Relaxed structures from a DFT study of interstitial H in amorphous In-Ga-Zn oxide (In:Ga:Zn = 1:4:1)

They can include metastable forms and reference structures, such as a clean host or a free molecule. Learned potentials proposed many of the starting structures, and made any amorphous part.

A periodic cell (Ga48HIn12O102Zn12, charge +1), relaxed in r2SCAN:
175
Lattice="12.8856 0 0 0 12.8856 0 0 0 12.8856" pbc="T T T"
In 1.768 3.355 0.105
O 8.107 6.807 0.098
O 12.217 3.042 0.216
O 9.728 4.395 0.154
Ga 1.846 7.995 0.204
O 3.918 4.06 0.327
O 4.498 12.168 0.269
Ga 6.267 0.146 0.431
O 7.359 3.382 0.357
O 5.137 8.925 0.534
Ga 9.014 2.555 0.602
H 4.208 9.31 0.554
O 8.368 0.741 0.785
Ga 1.666 10.921 0.813
O 5.381 1.667 1.01
O 2.686 9.41 0.974
Ga 11.348 11.705 1.003
O 3.739 6.659 1.055
O 12.309 0.395 1.211
Ga 10.281 5.984 1.232
O 12.706 10.433 1.199
O 7.902 9.057 1.343
O 0.516 7.569 1.408
O 10.655 7.901 1.722
Zn 6.175 10.108 1.679
In 3.732 0.668 1.844
O 1.565 4.624 1.811
O 6.758 11.869 1.818
O 9.82 11.237 1.88
O 2.101 2.022 1.96
Ga 11.68 3.269 2.043
Zn 3.569 4.971 2.001
Ga 7.684 7.302 1.981
O 2.039 12.263 1.97
O 10.079 2.395 2.128
O 11.619 5.094 2.185
Ga 8.472 12.448 2.201
Ga 4.384 7.805 2.341
Ga 0.755 0.716 2.498
O 8.832 5.882 2.465
Zn 0.408 5.989 2.732
Zn 9.695 9.422 2.698
O 6.041 6.857 2.779
In 12.771 9.101 2.897
O 4.922 9.412 3
O 12.862 2.446 3.255
Ga 1.661 3.426 3.285
O 3.534 4.006 3.698
O 4.255 1.211 3.825
O 3.166 7.043 3.83
O 8.583 8.18 3.802
O 8.486 0.224 3.902
Zn 9.797 1.719 3.922
O 6.224 3.953 3.853
O 1.524 9.868 4.038
O 11.205 9.913 3.958
Ga 9.329 6.535 4.108
O 0.303 7.452 4.166
O 0.825 0.166 4.318
Ga 4.967 2.79 4.471
O 1.204 4.861 4.462
Ga 6.163 6.615 4.593
Ga 2.085 8.256 4.813
O 3.596 11.687 4.815
O 9.319 3.395 4.857
Ga 7.609 3.899 4.944
Ga 3.076 5.388 4.943
In 4.911 10.068 4.899
Ga 1.769 11.55 4.881
O 11.091 0.854 4.998
O 10.766 6.069 5.045
O 7.829 5.87 5.163
Ga 4.801 0.161 5.339
Ga 12.794 1.563 5.375
O 6.157 11.646 5.413
Ga 7.907 12.145 5.357
O 6.236 8.317 5.476
O 8.919 10.589 5.537
O 6.139 1.504 5.563
Zn 8.102 8.871 5.639
O 4.845 5.916 5.719
Ga 12.22 7.233 5.732
Ga 10.802 10.325 5.688
O 11.982 3.337 5.807
O 1.54 2.539 5.893
Ga 10.516 4.369 5.926
O 3.595 8.859 5.948
O 4.278 3.356 6.224
Ga 0.661 4.264 6.298
O 1.225 7.995 6.543
O 11.279 8.651 6.494
O 2.373 5.187 6.718
O 1.351 11.213 6.66
O 7.118 3.867 6.755
O 8.403 0.226 6.926
In 10.514 0.484 6.923
O 12.581 5.866 6.896
O 3.803 0.674 6.96
Ga 2.967 2.328 7.024
Ga 5.405 4.595 7.079
Ga 8.207 5.927 7.145
O 8.724 7.709 7.094
O 11.22 11.433 7.06
Zn 6.966 1.952 7.2
In 5.14 7.785 7.213
O 12.604 0.965 7.316
O 9.66 4.874 7.487
In 2.34 9.628 7.515
Ga 1.848 6.64 7.689
O 6.461 6.194 7.794
O 4.052 10.875 7.921
Ga 10.297 8.169 7.979
Zn 0.092 11.922 8.002
O 0.125 3.844 8.279
O 3.43 7.45 8.319
O 10.351 2.021 8.427
Ga 3.355 12.511 8.389
O 6.297 9.118 8.53
Ga 12.19 2.272 8.591
Ga 12.086 5.438 8.731
Ga 8.07 12.748 8.732
O 2.767 2.431 8.923
O 5.191 4.269 8.878
O 9.501 9.508 8.999
O 6.384 12.152 8.976
O 7.398 1.645 9.123
O 11.027 6.943 9.101
Ga 5.411 10.623 9.126
O 1.696 12.66 9.124
O 0.889 6.309 9.232
Ga 7.871 8.759 9.466
O 2.084 9.431 9.537
O 12.438 10.918 9.738
In 9.273 2.996 9.868
Ga 4.009 3.369 9.95
In 6.397 5.729 9.941
O 8.117 7.021 9.906
O 9.334 12.349 9.919
O 4.166 0.026 10.108
Ga 5.916 0.836 10.246
Ga 1.696 1.305 10.154
O 11.033 4.451 10.215
Zn 3.404 8.175 10.169
O 12.718 1.601 10.254
Zn 9.788 6.151 10.415
In 10.522 10.723 10.425
O 8.204 4.59 10.584
Ga 1.673 5.714 10.729
Ga 0.954 10.247 10.68
O 4.584 10.22 10.747
O 3.268 4.806 10.795
O 5.022 7.188 10.827
O 5.213 2.429 11.006
O 7.481 9.418 11.199
Ga 3.765 11.734 11.541
O 6.89 0.075 11.599
Zn 5.705 8.829 11.612
O 9.769 1.974 11.721
O 2.566 7.063 11.68
Zn 8.877 0.144 11.751
O 2.201 1.748 11.811
O 0.617 4.795 11.835
O 0.567 8.874 11.87
O 1.94 11.376 11.872
Ga 11.639 4.561 12.008
O 5.957 5.072 11.989
O 10.176 9.274 11.968
In 11.796 1.216 12.094
O 10.843 12.167 12.14
Ga 4.237 5.904 12.172
O 11.026 6.362 12.29
Ga 7.901 4.968 12.438
Ga 8.53 8.644 12.501
Ga 5.525 3.164 12.759
In 11.779 8.255 12.859

A periodic cell (Ga48HIn12O102Zn12, charge +1), relaxed in HSE06:
175
Lattice="12.8856 0 0 0 12.8856 0 0 0 12.8856" pbc="T T T"
In 1.783 3.362 0.104
O 8.112 6.79 0.104
O 12.204 3.043 0.2
O 9.71 4.39 0.151
Ga 1.787 8.051 0.171
O 7.353 3.37 0.341
O 3.929 4.035 0.316
O 4.481 12.175 0.268
Ga 6.251 0.128 0.431
O 5.112 8.936 0.547
Ga 9.007 2.55 0.606
H 4.189 9.316 0.571
O 8.379 0.737 0.789
Ga 1.668 10.951 0.811
O 5.379 1.652 1.003
O 2.659 9.422 0.966
Ga 11.355 11.717 1.008
O 3.819 6.618 1.064
O 12.315 0.406 1.208
Ga 10.262 5.964 1.217
O 12.722 10.462 1.222
O 7.89 9.039 1.348
O 0.488 7.604 1.403
O 10.591 7.876 1.666
Zn 6.176 10.092 1.698
In 3.732 0.686 1.849
O 1.582 4.634 1.797
O 6.769 11.855 1.799
O 9.833 11.24 1.887
O 2.107 2.033 1.959
Ga 11.679 3.271 2.026
Zn 3.605 4.936 1.995
Ga 7.699 7.288 1.989
O 2.046 12.289 1.966
O 10.08 2.403 2.124
O 11.622 5.095 2.158
Ga 8.473 12.441 2.197
Ga 4.404 7.787 2.345
Ga 0.758 0.732 2.5
O 8.832 5.868 2.476
Zn 0.406 5.999 2.714
Zn 9.714 9.408 2.691
O 6.063 6.867 2.804
In 12.818 9.135 2.905
O 4.92 9.396 3.016
O 12.869 2.459 3.234
Ga 1.66 3.443 3.268
O 3.533 4.001 3.706
O 4.267 1.202 3.826
O 6.231 3.912 3.846
O 3.174 7.051 3.841
O 8.596 8.17 3.805
O 8.487 0.208 3.899
Zn 9.782 1.725 3.919
O 11.223 9.887 3.953
Ga 9.33 6.524 4.11
O 1.542 9.88 4.058
O 0.313 7.471 4.162
O 0.823 0.176 4.322
Ga 4.969 2.778 4.484
O 1.209 4.864 4.45
Ga 6.169 6.643 4.615
Ga 2.1 8.262 4.825
O 3.597 11.689 4.833
O 9.307 3.405 4.853
Ga 7.601 3.91 4.947
Ga 3.08 5.391 4.933
In 4.904 10.072 4.899
Ga 1.772 11.567 4.899
O 11.086 0.884 5.008
O 10.772 6.069 5.039
O 7.825 5.874 5.167
Ga 4.801 0.157 5.348
Ga 12.791 1.574 5.386
O 6.158 11.638 5.401
Ga 7.907 12.138 5.357
O 6.235 8.33 5.497
O 8.927 10.586 5.522
O 6.13 1.49 5.581
Zn 8.109 8.869 5.635
O 4.854 5.915 5.716
Ga 12.223 7.235 5.72
Ga 10.804 10.314 5.677
O 11.986 3.355 5.791
O 1.531 2.544 5.916
Ga 10.512 4.369 5.912
O 3.609 8.871 5.962
O 4.281 3.353 6.233
Ga 0.664 4.273 6.284
O 1.244 8.007 6.545
O 11.281 8.646 6.493
O 2.374 5.2 6.7
O 1.358 11.211 6.671
O 7.105 3.865 6.75
O 8.412 0.203 6.934
In 10.512 0.481 6.916
O 12.608 5.884 6.891
O 3.791 0.676 6.966
Ga 2.967 2.333 7.031
O 11.226 11.442 7.027
Ga 5.403 4.601 7.077
Ga 8.205 5.937 7.144
O 8.733 7.71 7.091
Zn 6.97 1.955 7.205
In 5.146 7.792 7.227
O 12.583 0.973 7.321
O 9.651 4.879 7.461
In 2.347 9.633 7.519
Ga 1.851 6.642 7.682
O 6.461 6.199 7.791
O 4.042 10.88 7.946
Ga 10.3 8.164 7.979
Zn 0.088 11.929 7.997
O 0.101 3.842 8.262
O 3.434 7.454 8.314
O 10.335 2.007 8.439
Ga 3.353 12.519 8.399
O 6.296 9.117 8.548
Ga 12.17 2.276 8.597
Ga 12.104 5.441 8.722
Ga 8.069 12.743 8.739
O 2.772 2.449 8.929
O 5.183 4.294 8.878
O 9.507 9.485 9.019
O 6.389 12.144 8.988
O 7.395 1.632 9.127
O 11.029 6.926 9.086
Ga 5.41 10.624 9.134
O 1.696 12.684 9.126
O 0.909 6.291 9.232
Ga 7.871 8.748 9.481
O 2.066 9.424 9.534
O 12.424 10.926 9.738
In 9.28 2.984 9.889
In 6.395 5.732 9.941
O 8.113 7.004 9.889
O 9.314 12.319 9.934
Ga 4.013 3.388 9.954
O 4.173 0.019 10.111
Ga 1.686 1.33 10.148
Ga 5.917 0.831 10.249
O 11.039 4.434 10.212
Zn 3.394 8.165 10.167
O 12.708 1.61 10.256
Zn 9.787 6.124 10.392
In 10.521 10.718 10.433
O 8.209 4.58 10.576
Ga 1.682 5.722 10.745
O 4.58 10.22 10.749
Ga 0.944 10.256 10.669
O 3.279 4.826 10.808
O 5.015 7.183 10.838
O 5.212 2.429 10.992
O 7.477 9.378 11.215
Ga 3.763 11.733 11.54
O 6.883 0.079 11.607
Zn 5.689 8.83 11.627
O 9.768 1.967 11.724
O 2.549 7.078 11.706
Zn 8.874 0.14 11.759
O 2.189 1.772 11.801
O 0.628 4.784 11.831
O 0.514 8.895 11.861
O 1.938 11.37 11.864
Ga 11.653 4.556 11.995
O 5.966 5.066 11.971
O 10.166 9.274 11.966
In 11.791 1.217 12.093
O 10.858 12.17 12.144
Ga 4.255 5.906 12.182
O 11.03 6.34 12.275
Ga 7.896 4.956 12.429
Ga 8.534 8.629 12.518
Ga 5.527 3.144 12.747
In 11.746 8.231 12.85

A periodic cell (Ga48HIn12O102Zn12, charge -1), relaxed in r2SCAN:
175
Lattice="12.8856 0 0 0 12.8856 0 0 0 12.8856" pbc="T T T"
In 1.756 3.366 0.135
In 11.903 8.268 0.058
O 9.717 4.415 0.155
O 12.154 3.088 0.283
O 7.378 3.38 0.274
Ga 1.953 7.854 0.253
O 4.565 12.16 0.315
Ga 6.321 0.17 0.427
O 3.906 4.082 0.417
Ga 9.049 2.557 0.56
O 5.806 8.455 0.622
O 8.383 0.759 0.747
Ga 1.807 10.799 0.883
O 5.399 1.673 1.03
O 3.632 6.708 1
O 2.873 9.271 1.01
Ga 11.43 11.694 0.972
O 12.357 0.388 1.229
O 12.799 10.41 1.202
Ga 10.323 6.032 1.341
O 8.188 9.019 1.412
O 0.615 7.521 1.46
Ga 7.372 7.301 1.64
Zn 6.417 10.064 1.614
O 1.542 4.601 1.833
Ga 4.391 8.194 1.835
O 6.856 11.852 1.766
In 3.774 0.629 1.884
O 10.869 7.992 1.909
O 9.898 11.289 1.866
O 2.111 1.976 1.98
O 2.102 12.195 2.01
O 10.039 2.388 2.147
Ga 11.648 3.25 2.105
Zn 3.524 5.095 2.094
Ga 8.546 12.483 2.175
O 11.55 5.064 2.351
O 8.747 6.111 2.374
Ga 0.787 0.658 2.51
O 5.92 6.872 2.731
Zn 0.389 5.96 2.785
Zn 9.706 9.459 2.768
In 12.674 9.056 2.922
O 5.003 9.555 2.88
O 12.845 2.387 3.283
Ga 1.646 3.378 3.295
O 3.486 3.972 3.73
O 6.194 3.832 3.817
O 8.406 0.259 3.878
O 4.225 1.157 3.875
O 2.985 6.908 3.939
Zn 9.725 1.737 3.954
O 8.685 8.371 4.039
O 1.505 9.801 3.996
O 11.246 10.101 3.985
Ga 9.195 6.66 4.074
O 0.196 7.421 4.194
O 0.756 0.1 4.317
Ga 4.936 2.733 4.52
O 1.098 4.781 4.457
Ga 6.054 6.689 4.527
O 9.244 3.425 4.835
Ga 1.99 8.184 4.833
In 4.845 10.025 4.825
Ga 1.695 11.474 4.869
O 3.523 11.643 4.86
O 10.972 0.817 5.047
Ga 7.533 3.922 4.96
Ga 2.989 5.342 4.981
O 10.612 6.085 5.045
O 7.723 5.91 5.129
Ga 7.814 12.202 5.345
Ga 4.735 0.103 5.412
Ga 12.696 1.505 5.365
O 6.095 11.592 5.405
O 6.165 8.34 5.484
O 6.1 1.414 5.645
O 8.897 10.7 5.589
O 4.81 5.883 5.704
Ga 12.082 7.182 5.705
Ga 10.771 10.386 5.704
O 11.863 3.315 5.823
Zn 8.023 9.002 5.75
O 1.453 2.482 5.896
Ga 10.413 4.387 5.922
O 3.523 8.854 5.933
O 4.222 3.318 6.252
Ga 0.568 4.212 6.264
O 11.258 8.67 6.447
O 1.164 8.002 6.58
O 1.218 11.124 6.623
O 7.048 3.789 6.739
O 2.27 5.098 6.724
O 12.525 5.85 6.887
O 8.286 0.111 7.028
In 10.389 0.439 6.995
O 3.712 0.661 6.988
Ga 2.88 2.309 7.035
Ga 5.389 4.562 7.067
Ga 8.143 6.063 7.087
In 4.958 7.694 7.15
O 8.697 7.823 7.169
O 11.157 11.411 7.164
O 12.522 0.931 7.283
Zn 6.949 1.841 7.306
O 9.537 4.947 7.467
In 2.311 9.642 7.514
Ga 1.701 6.575 7.654
O 6.412 6.189 7.753
O 4.022 10.911 7.934
Ga 10.362 8.185 7.958
Zn 0.079 11.927 8.011
O 10.263 2.089 8.344
O 0.091 3.809 8.255
O 3.304 7.227 8.312
Ga 12.095 2.266 8.519
O 7.267 10.221 8.483
Ga 3.417 12.549 8.499
H 5.397 8.803 8.568
Ga 7.922 12.016 8.623
Ga 12.062 5.375 8.761
O 5.108 4.338 8.878
O 6.142 12.432 8.892
O 2.711 2.419 8.964
O 10.993 6.877 9.04
Ga 5.479 10.605 9.017
O 1.689 12.649 9.092
O 7.304 1.882 9.211
O 9.814 9.43 9.168
O 0.809 6.264 9.251
Ga 8.082 8.923 9.527
O 2.198 9.421 9.552
O 8.003 7.127 9.787
O 12.573 10.894 9.788
In 9.094 2.855 9.858
Ga 4.003 3.359 9.928
In 6.338 5.79 9.914
O 9.23 12.229 9.87
Zn 9.577 5.977 9.982
Ga 1.603 1.275 10.134
O 12.609 1.509 10.117
Zn 3.409 8.05 10.09
O 4.067 0.129 10.236
Ga 5.961 0.922 10.225
O 10.991 4.469 10.223
O 8.17 4.636 10.51
In 10.663 10.801 10.492
Ga 1.625 5.643 10.715
Ga 1.073 10.198 10.733
O 4.808 10.288 10.749
O 4.999 7.203 10.845
O 3.19 4.683 10.872
O 5.125 2.438 11.068
O 7.603 9.442 11.267
O 6.896 0.1 11.579
O 2.548 6.979 11.622
Zn 5.771 8.833 11.646
Ga 3.884 11.711 11.568
Zn 8.896 0.176 11.666
O 9.806 1.974 11.694
O 0.564 4.722 11.809
O 1.623 1.612 11.927
O 0.7 8.837 11.932
O 2.087 11.264 11.946
Ga 11.555 4.594 12.034
O 5.93 5.077 11.985
In 12.011 1.261 12.109
O 10.336 9.346 12.07
O 10.94 12.238 12.117
Ga 4.198 5.864 12.167
Ga 7.94 4.976 12.377
O 11.151 6.372 12.543
Ga 8.69 8.681 12.523
Ga 5.516 3.191 12.793
O 8.113 6.825 12.813

A periodic cell (Ga48HIn12O102Zn12, charge -1), relaxed in HSE06:
175
Lattice="12.8856 0 0 0 12.8856 0 0 0 12.8856" pbc="T T T"
In 1.803 3.386 0.118
In 11.898 8.252 0.061
O 12.138 3.067 0.24
O 9.701 4.41 0.155
Ga 1.946 7.875 0.249
O 7.353 3.408 0.292
O 4.544 12.173 0.318
Ga 6.294 0.172 0.436
O 3.944 4.14 0.411
Ga 9.003 2.573 0.587
O 5.808 8.487 0.612
O 8.356 0.774 0.76
Ga 1.791 10.823 0.875
O 5.379 1.679 1.017
O 3.635 6.743 0.988
O 2.856 9.296 1.007
Ga 11.421 11.689 0.985
O 12.353 0.387 1.186
O 12.793 10.424 1.216
Ga 10.319 6.008 1.332
O 8.19 9.01 1.42
O 0.616 7.537 1.458
Zn 6.433 10.06 1.641
Ga 7.395 7.293 1.664
O 1.558 4.607 1.813
Ga 4.383 8.241 1.79
O 6.855 11.854 1.757
In 3.748 0.654 1.859
O 10.879 7.997 1.902
O 9.893 11.305 1.887
O 2.102 1.985 1.972
O 2.082 12.221 1.993
O 10.042 2.376 2.138
Ga 11.649 3.241 2.071
Zn 3.535 5.125 2.094
Ga 8.533 12.493 2.178
O 11.562 5.05 2.321
O 8.769 6.108 2.385
Ga 0.766 0.675 2.502
O 5.942 6.869 2.73
Zn 0.391 5.961 2.777
Zn 9.716 9.45 2.773
In 12.673 9.058 2.925
O 5.005 9.543 2.889
O 12.842 2.389 3.243
Ga 1.642 3.386 3.266
O 3.482 3.973 3.719
O 4.231 1.152 3.85
O 6.2 3.808 3.808
O 8.424 0.246 3.888
Zn 9.74 1.734 3.964
O 2.964 6.894 3.957
O 8.688 8.356 4.037
O 1.487 9.803 4.013
O 11.249 10.091 3.993
Ga 9.2 6.649 4.086
O 0.187 7.422 4.191
O 0.745 0.106 4.319
Ga 4.93 2.727 4.505
O 1.099 4.756 4.452
Ga 6.052 6.692 4.524
O 9.236 3.421 4.832
Ga 1.985 8.183 4.834
In 4.836 10.028 4.821
Ga 1.69 11.479 4.879
O 3.518 11.64 4.856
Ga 7.526 3.917 4.956
Ga 2.982 5.326 4.979
O 10.977 0.834 5.095
O 7.72 5.902 5.124
O 10.616 6.076 5.052
Ga 7.82 12.188 5.348
Ga 4.732 0.102 5.389
Ga 12.704 1.496 5.414
O 6.095 11.589 5.376
O 6.153 8.337 5.479
O 6.088 1.405 5.636
O 8.893 10.684 5.597
O 4.813 5.881 5.698
Ga 12.089 7.175 5.707
Zn 8.017 8.983 5.745
Ga 10.764 10.374 5.708
O 11.865 3.314 5.813
O 1.441 2.467 5.931
Ga 10.412 4.377 5.913
O 3.524 8.86 5.925
O 4.221 3.319 6.234
Ga 0.565 4.198 6.265
O 11.253 8.657 6.449
O 1.164 8.001 6.574
O 1.243 11.129 6.643
O 7.034 3.78 6.728
O 2.263 5.093 6.715
O 12.545 5.846 6.889
O 8.304 0.09 7.031
In 10.401 0.439 7.03
O 3.711 0.655 6.974
Ga 2.894 2.309 7.037
Ga 5.382 4.56 7.061
Ga 8.134 6.047 7.077
In 4.955 7.69 7.139
O 8.698 7.801 7.16
O 11.163 11.414 7.15
O 12.515 0.928 7.348
Zn 6.936 1.83 7.293
O 9.519 4.923 7.45
In 2.321 9.628 7.51
Ga 1.688 6.566 7.643
O 6.408 6.187 7.743
O 4.015 10.907 7.95
Ga 10.352 8.165 7.951
Zn 0.088 11.917 8.027
O 0.064 3.79 8.256
O 3.285 7.252 8.283
O 10.298 2.025 8.454
O 7.253 10.204 8.501
Ga 3.401 12.548 8.483
Ga 12.127 2.237 8.622
H 5.389 8.785 8.556
Ga 7.926 11.99 8.617
Ga 12.074 5.362 8.768
O 2.744 2.437 8.944
O 5.106 4.346 8.871
O 6.16 12.427 8.889
O 10.99 6.854 9.017
Ga 5.474 10.626 9.028
O 1.694 12.685 9.116
O 7.297 1.871 9.199
O 0.819 6.242 9.25
O 9.81 9.404 9.168
Ga 8.077 8.905 9.53
O 2.168 9.424 9.541
O 7.997 7.11 9.779
O 12.552 10.922 9.823
In 9.051 2.846 9.853
Ga 4.006 3.371 9.943
In 6.326 5.796 9.901
O 9.214 12.186 9.883
Zn 9.578 5.958 9.965
Zn 3.396 8.052 10.07
O 4.091 0.119 10.208
Ga 5.955 0.919 10.219
Ga 1.692 1.298 10.181
O 11.011 4.471 10.232
O 12.697 1.573 10.262
O 8.176 4.626 10.504
In 10.645 10.768 10.499
Ga 1.638 5.655 10.725
Ga 1.065 10.205 10.735
O 4.994 7.217 10.832
O 4.802 10.304 10.75
O 3.222 4.734 10.857
O 5.164 2.46 11.05
O 7.61 9.422 11.267
O 6.864 0.094 11.588
O 2.539 7.007 11.619
Zn 5.766 8.845 11.636
Ga 3.878 11.733 11.565
Zn 8.839 0.141 11.672
O 9.735 1.962 11.694
O 0.587 4.733 11.826
O 2.083 1.74 11.869
O 0.68 8.86 11.946
O 2.082 11.273 11.939
Ga 11.58 4.599 12.026
O 5.95 5.105 11.951
In 11.797 1.26 12.112
O 10.331 9.317 12.066
O 10.867 12.211 12.136
Ga 4.215 5.887 12.16
Ga 7.929 4.982 12.366
Ga 8.684 8.668 12.533
O 11.158 6.36 12.551
Ga 5.507 3.196 12.784
O 8.123 6.821 12.834

A periodic cell (Ga48In12O102Zn12), relaxed in r2SCAN:
174
Lattice="12.8856 0 0 0 12.8856 0 0 0 12.8856" pbc="T T T"
In 1.778 3.376 0.124
O 9.723 4.407 0.144
In 11.922 8.261 0.055
O 12.178 3.076 0.249
O 7.359 3.425 0.288
Ga 1.971 7.885 0.268
O 4.558 12.192 0.335
Ga 6.316 0.197 0.432
O 3.934 4.148 0.403
Ga 9.009 2.577 0.577
O 5.827 8.453 0.625
O 8.358 0.781 0.747
Ga 1.799 10.825 0.904
O 5.399 1.702 1.033
O 3.625 6.748 0.999
O 2.883 9.311 1.02
Ga 11.422 11.69 0.966
O 12.353 0.39 1.185
O 12.793 10.422 1.208
Ga 10.318 6.031 1.317
O 8.202 9.027 1.417
O 0.626 7.547 1.468
Ga 7.393 7.304 1.635
Zn 6.439 10.075 1.6
O 1.543 4.621 1.825
Ga 4.404 8.217 1.83
O 6.853 11.866 1.761
In 3.758 0.664 1.867
O 10.871 7.996 1.894
O 9.894 11.286 1.86
O 2.097 1.996 1.972
O 2.087 12.225 2.025
O 10.047 2.382 2.135
Ga 11.651 3.26 2.077
Zn 3.524 5.125 2.08
Ga 8.547 12.488 2.16
O 11.557 5.071 2.325
O 8.757 6.099 2.37
Ga 0.765 0.679 2.509
O 5.927 6.85 2.69
Zn 0.384 5.981 2.767
Zn 9.708 9.454 2.769
In 12.662 9.078 2.927
O 5.04 9.56 2.872
O 12.833 2.4 3.262
Ga 1.63 3.393 3.277
O 3.48 3.987 3.706
O 6.196 3.888 3.827
O 8.468 0.232 3.877
O 4.257 1.183 3.857
O 2.98 6.935 3.949
Zn 9.789 1.71 3.951
O 8.695 8.342 4.028
O 1.481 9.842 4.018
O 11.224 10.103 3.994
Ga 9.223 6.633 4.069
O 0.192 7.432 4.195
O 0.779 0.133 4.333
Ga 4.919 2.778 4.484
O 1.103 4.779 4.475
Ga 6.106 6.604 4.461
Ga 1.977 8.219 4.818
In 4.891 10.057 4.804
O 3.569 11.671 4.83
O 9.255 3.366 4.872
Ga 1.739 11.514 4.881
Ga 7.546 3.872 4.962
Ga 2.957 5.352 4.95
O 11.014 0.824 5.094
O 7.754 5.874 5.112
O 10.629 6.045 5.053
Ga 7.876 12.174 5.334
Ga 4.789 0.135 5.38
Ga 12.731 1.512 5.419
O 6.167 8.292 5.444
O 6.137 11.619 5.387
O 6.142 1.467 5.638
O 4.827 5.826 5.635
Ga 12.07 7.166 5.697
Zn 8.03 8.936 5.741
Ga 10.776 10.366 5.724
O 8.895 10.647 5.668
O 1.473 2.499 5.927
O 11.894 3.32 5.857
Ga 10.418 4.354 5.945
O 3.54 8.9 5.889
O 4.223 3.309 6.233
Ga 0.595 4.223 6.303
O 11.248 8.648 6.453
O 1.183 8.052 6.577
O 2.318 5.166 6.734
O 1.351 11.205 6.677
O 7.077 3.855 6.76
O 12.572 5.878 6.907
In 4.866 7.564 6.933
O 8.339 0.079 7.017
In 10.44 0.448 7.042
O 3.746 0.636 6.97
Ga 2.911 2.286 7.039
Ga 5.377 4.528 7.066
Ga 8.108 5.99 7.081
O 8.686 7.748 7.146
O 11.208 11.412 7.156
Zn 6.972 1.835 7.309
O 12.573 0.941 7.355
O 9.546 4.92 7.493
In 2.357 9.634 7.532
Ga 1.709 6.632 7.649
O 6.356 6.256 7.743
Ga 10.32 8.155 7.946
O 4.103 10.857 7.987
Zn 0.11 11.92 8.029
O 0.125 3.832 8.287
O 3.342 7.437 8.276
O 10.347 2.049 8.437
Ga 3.372 12.509 8.445
O 7.063 10.113 8.541
Ga 7.971 11.896 8.54
Ga 12.175 2.267 8.614
Ga 12.091 5.404 8.776
O 2.753 2.418 8.94
O 5.107 4.339 8.87
O 6.266 12.519 8.852
O 11.006 6.9 9.061
O 9.732 9.467 9.082
O 7.329 1.976 9.192
Ga 5.468 10.874 9.209
O 1.703 12.661 9.152
O 0.852 6.314 9.253
Ga 8.045 8.909 9.559
O 2.193 9.491 9.577
In 9.118 2.92 9.827
O 7.997 7.122 9.794
O 12.557 10.929 9.806
O 9.207 12.168 9.839
Ga 4 3.362 9.949
In 6.324 5.798 9.901
Zn 9.593 6.002 10.007
Zn 3.404 8.145 10.14
O 4.171 0.043 10.158
Ga 6.028 0.988 10.207
Ga 1.7 1.299 10.188
O 11.014 4.478 10.221
O 12.719 1.6 10.269
O 8.184 4.663 10.509
In 10.644 10.762 10.467
Ga 1.656 5.678 10.722
O 3.243 4.762 10.829
O 5.018 7.274 10.78
Ga 1.06 10.247 10.759
O 4.788 10.3 10.823
O 5.169 2.463 11.057
O 7.623 9.469 11.292
O 6.877 0.09 11.571
Zn 8.85 0.147 11.635
O 2.573 7.026 11.624
Ga 3.851 11.775 11.601
O 9.743 1.969 11.679
Zn 5.798 8.843 11.665
O 0.595 4.748 11.807
O 2.176 1.746 11.854
O 0.714 8.869 11.945
Ga 11.589 4.604 12.025
O 5.947 5.14 11.962
O 10.356 9.312 12.028
O 2.061 11.325 11.97
In 11.789 1.267 12.112
O 10.853 12.215 12.116
Ga 4.213 5.898 12.162
Ga 7.944 4.999 12.367
O 11.162 6.371 12.528
Ga 8.716 8.688 12.535
Ga 5.509 3.212 12.794
O 8.157 6.838 12.817
